Relaxed surfaces of RePtRh2 (P4mm)

Miller indices refer to the conventional cell with roughly a = 2.7 Å, c = 15.6 Å. A slab's termination, or an adsorbate's site, needn't be the most stable one. Unless it was free, the lattice is the bulk crystal's, which may come from another functional.

A (001) slab (2 Pt, 2 Re and 4 Rh atoms), relaxed in RPBE with the first 4 atoms held:
8
Lattice="2.7456 0 0 0 2.7456 0 0 0 28.2134" pbc="T T F"
Re 0 0 11.136
Rh 1.373 1.373 12.973
Pt 0 0 15.055
Rh 1.373 1.373 17.14
Rh 0 0 7.271
Rh 1.373 1.373 9.202
Re 0 0 18.973
Pt 1.373 1.373 20.881

A (001) slab with N added as an adsorbate (1 N, 8 Pt, 8 Re and 16 Rh atoms), relaxed in RPBE with the first 24 atoms held:
33
Lattice="5.4912 0 0 0 5.4912 0 0 0 28.2134" pbc="T T F"
Pt 1.373 1.373 6.083
Pt 4.118 1.373 6.083
Pt 1.373 4.118 6.083
Pt 4.118 4.118 6.083
Re 0 0 7.99
Re 2.746 0 7.99
Re 0 2.746 7.99
Re 2.746 2.746 7.99
Rh 1.373 1.373 9.823
Rh 4.118 1.373 9.823
Rh 1.373 4.118 9.823
Rh 4.118 4.118 9.823
Pt 0 0 11.909
Pt 2.746 0 11.909
Pt 0 2.746 11.909
Pt 2.746 2.746 11.909
Rh 1.373 1.373 13.991
Rh 4.118 1.373 13.991
Rh 1.373 4.118 13.991
Rh 4.118 4.118 13.991
Re 0 0 15.828
Re 2.746 0 15.828
Re 0 2.746 15.828
Re 2.746 2.746 15.828
Rh 1.367 1.379 17.684
Rh 4.1 1.352 17.727
Rh 1.394 4.137 17.727
Rh 4.105 4.132 17.665
Rh 2.542 0.204 19.716
Rh 3.011 2.897 19.77
Rh 5.34 5.226 19.77
Rh 0.353 2.393 19.965
N 4.575 3.661 20.497

A (001) slab with N added as an adsorbate (1 N, 8 Pt, 8 Re and 16 Rh atoms), relaxed in RPBE with the first 24 atoms held:
33
Lattice="5.4912 0 0 0 5.4912 0 0 0 28.2134" pbc="T T F"
Pt 1.373 1.373 6.083
Pt 4.118 1.373 6.083
Pt 1.373 4.118 6.083
Pt 4.118 4.118 6.083
Re 0 0 7.99
Re 2.746 0 7.99
Re 0 2.746 7.99
Re 2.746 2.746 7.99
Rh 1.373 1.373 9.823
Rh 4.118 1.373 9.823
Rh 1.373 4.118 9.823
Rh 4.118 4.118 9.823
Pt 0 0 11.909
Pt 2.746 0 11.909
Pt 0 2.746 11.909
Pt 2.746 2.746 11.909
Rh 1.373 1.373 13.991
Rh 4.118 1.373 13.991
Rh 1.373 4.118 13.991
Rh 4.118 4.118 13.991
Re 0 0 15.828
Re 2.746 0 15.828
Re 0 2.746 15.828
Re 2.746 2.746 15.828
Rh 1.373 1.373 17.669
Rh 4.118 1.373 17.711
Rh 1.373 4.118 17.711
Rh 4.118 4.118 17.759
Rh 2.756 2.756 19.747
Rh 5.481 2.756 19.747
Rh 2.756 5.481 19.747
Rh 5.481 5.481 19.747
N 1.373 1.373 20.242

A (001) slab with O added as an adsorbate (1 O, 8 Pt, 8 Re and 16 Rh atoms), relaxed in RPBE with the first 24 atoms held:
33
Lattice="5.4912 0 0 0 5.4912 0 0 0 28.2134" pbc="T T F"
Pt 1.373 1.373 6.083
Pt 4.118 1.373 6.083
Pt 1.373 4.118 6.083
Pt 4.118 4.118 6.083
Re 0 0 7.99
Re 2.746 0 7.99
Re 0 2.746 7.99
Re 2.746 2.746 7.99
Rh 1.373 1.373 9.823
Rh 4.118 1.373 9.823
Rh 1.373 4.118 9.823
Rh 4.118 4.118 9.823
Pt 0 0 11.909
Pt 2.746 0 11.909
Pt 0 2.746 11.909
Pt 2.746 2.746 11.909
Rh 1.373 1.373 13.991
Rh 4.118 1.373 13.991
Rh 1.373 4.118 13.991
Rh 4.118 4.118 13.991
Re 0 0 15.828
Re 2.746 0 15.828
Re 0 2.746 15.828
Re 2.746 2.746 15.828
Rh 4.104 1.347 17.742
Rh 1.371 1.375 17.655
Rh 1.399 4.133 17.742
Rh 4.118 4.119 17.662
Rh 2.424 0.321 19.781
Rh 2.981 2.944 19.765
Rh 5.293 5.256 19.765
Rh 0.303 2.443 19.877
O 4.533 3.704 20.758

A (001) slab with O added as an adsorbate (1 O, 8 Pt, 8 Re and 16 Rh atoms), relaxed in RPBE with the first 24 atoms held:
33
Lattice="5.4912 0 0 0 5.4912 0 0 0 28.2134" pbc="T T F"
Pt 1.373 1.373 6.083
Pt 4.118 1.373 6.083
Pt 1.373 4.118 6.083
Pt 4.118 4.118 6.083
Re 0 0 7.99
Re 2.746 0 7.99
Re 0 2.746 7.99
Re 2.746 2.746 7.99
Rh 1.373 1.373 9.823
Rh 4.118 1.373 9.823
Rh 1.373 4.118 9.823
Rh 4.118 4.118 9.823
Pt 0 0 11.909
Pt 2.746 0 11.909
Pt 0 2.746 11.909
Pt 2.746 2.746 11.909
Rh 1.373 1.373 13.991
Rh 4.118 1.373 13.991
Rh 1.373 4.118 13.991
Rh 4.118 4.118 13.991
Re 0 0 15.828
Re 2.746 0 15.828
Re 0 2.746 15.828
Re 2.746 2.746 15.828
Rh 1.373 1.373 17.688
Rh 4.118 1.373 17.731
Rh 1.373 4.118 17.731
Rh 4.118 4.118 17.768
Rh 2.75 2.75 19.727
Rh 5.487 2.75 19.727
Rh 2.75 5.487 19.727
Rh 5.487 5.487 19.727
O 1.373 1.373 20.632

A (001) slab (8 Pt, 8 Re and 16 Rh atoms), relaxed in RPBE with the first 24 atoms held:
32
Lattice="5.4912 0 0 0 5.4912 0 0 0 28.2134" pbc="T T F"
Pt 1.373 1.373 6.083
Pt 4.118 1.373 6.083
Pt 1.373 4.118 6.083
Pt 4.118 4.118 6.083
Re 0 0 7.99
Re 2.746 0 7.99
Re 0 2.746 7.99
Re 2.746 2.746 7.99
Rh 1.373 1.373 9.823
Rh 4.118 1.373 9.823
Rh 1.373 4.118 9.823
Rh 4.118 4.118 9.823
Pt 0 0 11.909
Pt 2.746 0 11.909
Pt 0 2.746 11.909
Pt 2.746 2.746 11.909
Rh 1.373 1.373 13.991
Rh 4.118 1.373 13.991
Rh 1.373 4.118 13.991
Rh 4.118 4.118 13.991
Re 0 0 15.828
Re 2.746 0 15.828
Re 0 2.746 15.828
Re 2.746 2.746 15.828
Rh 1.372 1.373 17.643
Rh 4.118 4.119 17.643
Rh 4.118 1.373 17.772
Rh 1.373 4.119 17.772
Rh 2.425 0.32 19.778
Rh 0.321 2.425 19.779
Rh 3.066 3.066 19.778
Rh 5.171 5.171 19.778
